Relaxed structures: Pa-3 PdAs2(100) on Pm-3m BaSnO3(100)

1 cell of PdAs2(100) on 2 of BaSnO3(100), with [001] along [011]; the film is strained by −3.0% and −3.0% in the plane and +2.1% along its normal. The learned potential PET-MAD placed the film on the substrate, for up to three pairs of terminations. DFT then relaxed up to 6 Å on each side of the interface, with the rest of the substrate held and the rest of the film rigid, and the same atoms of each slab alone.

The interface (16 As, 10 Ba, 30 O, 8 Pd and 10 Sn atoms), relaxed in r2SCAN+rVV10:
74
Lattice="4.1233 4.1233 0 -4.1233 4.1233 0 0 0 44.8" pbc="T T F"
O 2.059 2.06 6.793
O 2.059 6.183 6.793
Ba -4.122 4.122 6.917
Ba 0.001 4.122 6.917
Sn -2.063 6.183 8.832
Sn 2.061 6.183 8.832
O 0 2.06 8.853
O -2.061 4.122 8.854
O 2.062 4.122 8.854
O 0 6.183 8.853
O -2.063 2.062 10.903
O 2.061 2.062 10.903
Ba -0.003 4.12 10.932
Ba 4.121 4.12 10.932
Sn -2.062 2.062 12.966
O 0 2.062 12.966
Sn 2.062 2.062 12.966
O -2.062 4.123 12.966
O 2.062 4.123 12.966
O 0 6.185 12.966
Ba 0 0 15.028
O -2.062 2.062 15.028
O 2.062 2.062 15.028
Ba 0 4.123 15.028
Sn -2.062 2.062 17.089
O 0 2.062 17.089
Sn 2.062 2.062 17.089
O -2.062 4.123 17.089
O 2.062 4.123 17.089
O 0 6.185 17.089
Ba 0 0 19.151
O -2.062 2.062 19.151
O 2.062 2.062 19.151
Ba 0 4.123 19.151
O -2.032 4.123 21.134
O 0 6.215 21.134
Sn -2.071 2.075 21.22
Sn -2.049 6.176 21.22
O 0.001 2.049 21.256
O 2.048 4.124 21.256
Ba -4.095 4.14 23.179
Ba 0.016 4.153 23.179
O -1.929 5.997 23.31
O 1.873 6.319 23.31
O -0.041 2.266 24.925
O 2.265 4.083 24.925
Sn 1.912 2.178 25.374
Sn 2.177 6.036 25.374
O -2.756 3.979 25.584
O -0.145 5.492 25.583
As -2.996 4.112 27.399
As -0.014 5.252 27.399
Pd 2.037 2.059 28.055
Pd 2.057 6.162 28.054
As -0.013 3.143 28.626
As 3.141 4.112 28.626
As -2.103 5.209 30.367
As 1.084 6.145 30.367
Pd -0.044 4.083 31.034
Pd 4.082 4.081 31.034
As -1.144 2.022 31.791
As 2.02 2.981 31.792
As -3.216 4.084 33.354
As -0.042 5.031 33.353
Pd 2.018 2.019 34.099
Pd 2.016 6.141 34.096
As -0.053 3.144 34.836
As 3.144 4.074 34.836
As -2.099 5.273 36.513
As 1.148 6.144 36.511
Pd -0.018 4.065 37.101
Pd 4.068 4.107 37.1
As -1.081 2.036 37.979
As 2.04 3.039 37.982

The strained slab of Pa-3 PdAs2(100) alone (16 As and 8 Pd atoms), relaxed in r2SCAN+rVV10:
24
Lattice="4.1233 4.1233 0 -4.1233 4.1233 0 0 0 24" pbc="T T F"
As -3.092 4.167 6.607
As 0.04 5.158 6.606
Pd -2.069 2.093 7.532
Pd -2.034 6.182 7.532
As 0.006 3.268 8.075
As 3.264 4.133 8.075
As -2.14 5.188 9.738
As 1.06 6.111 9.737
Pd -0.055 4.062 10.47
Pd 4.057 4.073 10.47
As -1.181 2.012 11.209
As 2.008 2.947 11.21
As -3.223 4.08 12.791
As -0.05 5.027 12.79
Pd 2.01 2.015 13.536
Pd 2.009 6.137 13.533
As -0.06 3.14 14.273
As 3.136 4.07 14.273
As -2.107 5.269 15.95
As 1.141 6.14 15.948
Pd -0.026 4.061 16.538
Pd 4.06 4.103 16.537
As -1.089 2.032 17.416
As 2.032 3.035 17.419

The interface (16 As, 10 Ba, 30 O, 8 Pd and 10 Sn atoms), relaxed in r2SCAN+rVV10:
74
Lattice="4.1233 4.1233 0 -4.1233 4.1233 0 0 0 44.8" pbc="T T F"
O -0.001 2.059 6.537
O -2.059 4.122 6.537
O 2.064 4.122 6.537
O -0.001 6.182 6.537
Sn 2.06 2.06 6.556
Sn 2.06 6.184 6.556
Ba -0.002 4.12 8.528
Ba -0.002 8.243 8.528
O -2.062 6.184 8.582
O 2.062 6.184 8.582
O 0.001 2.061 10.638
O -2.059 4.122 10.639
O 2.064 4.122 10.639
Sn -2.061 6.183 10.644
O 0.001 6.184 10.638
Sn 2.062 6.183 10.644
Ba 0 0 12.698
O -2.062 2.062 12.698
O 2.062 2.062 12.698
Ba 0 4.123 12.698
Sn -2.062 2.062 14.76
O 0 2.062 14.76
Sn 2.062 2.062 14.76
O -2.062 4.123 14.76
O 2.062 4.123 14.76
O 0 6.185 14.76
Ba 0 0 16.822
O -2.062 2.062 16.822
O 2.062 2.062 16.822
Ba 0 4.123 16.822
Sn -2.062 2.062 18.883
O 0 2.062 18.883
Sn 2.062 2.062 18.883
O -2.062 4.123 18.883
O 2.062 4.123 18.883
O 0 6.185 18.883
O 2.034 2.077 20.926
Ba -0.006 4.128 20.924
Ba 4.121 4.124 20.912
O -2.049 2.056 20.996
Sn 2.053 2.071 22.946
O -2.05 4.174 23.049
O -0.051 6.186 23.019
O 0.034 2.07 23.106
O 2.06 4.088 23.094
Sn 2.059 6.185 23.057
Ba -4.055 4.074 25.014
O 1.95 6.244 25.022
Ba -0.007 4.146 25.121
O -2.073 6.162 25.601
As 2.081 2.418 27.435
As -1.089 1.399 27.654
Pd -0.006 3.4 28.366
Pd -0.023 7.543 28.355
As -2.11 4.54 28.889
As 1.075 5.461 28.979
As -0.201 2.409 30.649
As 2.993 3.375 30.617
Pd -2.233 5.434 31.328
Pd 1.869 5.433 31.387
As -3.379 3.382 32.09
As -0.177 4.304 32.097
As -1.293 1.295 33.666
As 1.88 2.242 33.666
Pd -0.183 3.353 34.412
Pd -0.184 7.475 34.409
As -2.254 4.478 35.149
As 0.943 5.408 35.149
As -0.177 2.484 36.826
As 3.071 3.355 36.824
Pd -2.219 5.399 37.414
Pd 1.867 5.441 37.413
As -3.282 3.37 38.292
As -0.161 4.373 38.295
